Relaxed point defects in OsSb2 (Pnnm)

Each is one defect in a periodic cell, named by the atoms that it adds and removes. Nearby atoms may have rearranged, and its site needn't be the most stable one. Unless it was free, the lattice is the bulk crystal's, which may come from another functional.

One Sb vacancy (Os24Sb47, net moment 1 μB), relaxed in r2SCAN+rVV10:
71
Lattice="-11.9056 0 0 -5.9528 -6.703 -9.6759 11.9056 0 19.3518" pbc="T T T"
Sb -7.851 -5.777 -8.069
Sb -13.806 -5.723 -8.081
Sb -7.844 -5.761 -4.853
Sb -13.807 -5.759 -4.846
Os -8.927 -3.358 -4.84
Os -2.985 -3.365 -4.82
Sb -4.876 -4.3 -3.262
Os -5.948 -6.696 -3.248
Sb -10.824 -4.304 -3.225
Sb -12.992 -2.413 -3.235
Sb -7.032 -2.407 -3.225
Sb -7.843 -5.762 -1.617
Sb -1.897 -5.75 -1.634
Os -8.924 -3.359 -1.613
Os -2.981 -3.349 -1.614
Os -5.946 -6.697 0
Sb -10.804 -4.309 0
Sb -4.874 -4.298 0
Sb -7.031 -2.406 0
Sb -1.091 -2.439 0
Os -0.056 -0.112 0
Sb -7.843 -5.762 1.617
Sb -1.897 -5.75 1.634
Os -8.924 -3.359 1.613
Os -2.981 -3.349 1.614
Sb -10.009 -0.955 1.602
Sb -4.071 -0.95 1.613
Os -5.948 -6.696 3.248
Sb 1.081 -4.304 3.225
Sb -7.032 -2.407 3.225
Sb -1.086 -2.413 3.235
Os -5.958 -0.003 3.223
Os -0.002 -0.009 3.196
Sb -4.876 -4.3 3.262
Sb -1.902 -5.759 4.846
Os -2.985 -3.365 4.82
Os 2.979 -3.358 4.84
Sb -4.06 -0.959 4.83
Sb 1.898 -0.948 4.82
Sb -7.844 -5.761 4.853
Sb 1.075 -4.299 6.441
Sb -7.01 -2.426 6.436
Sb -1.067 -2.398 6.425
Os -5.955 -0.009 6.455
Sb -4.856 -4.301 6.595
Os -2.883 -3.31 7.96
Sb -4.039 -0.975 8.038
Sb 1.875 -0.933 8.045
Sb 4.055 -5.777 8.069
Sb -1.901 -5.723 8.081
Os 2.993 -3.351 8.067
Os -0.003 -6.701 9.676
Sb 1.068 -4.29 9.676
Sb -1.11 -2.408 9.676
Sb 4.675 -2.251 9.676
Os -5.943 -0.043 9.676
Os 2.993 -3.351 11.285
Sb -4.039 -0.975 11.314
Sb 1.875 -0.933 11.306
Os -2.883 -3.31 11.392
Sb 7.05 -4.301 12.757
Sb 1.075 -4.299 12.911
Sb -1.067 -2.398 12.927
Sb 4.895 -2.426 12.916
Os 5.951 -0.009 12.896
Sb 7.845 -0.959 14.522
Sb 1.898 -0.948 14.532
Os 5.947 -0.003 16.128
Os -0.002 -0.009 16.156
Sb 7.835 -0.95 17.739
Sb 1.896 -0.955 17.75
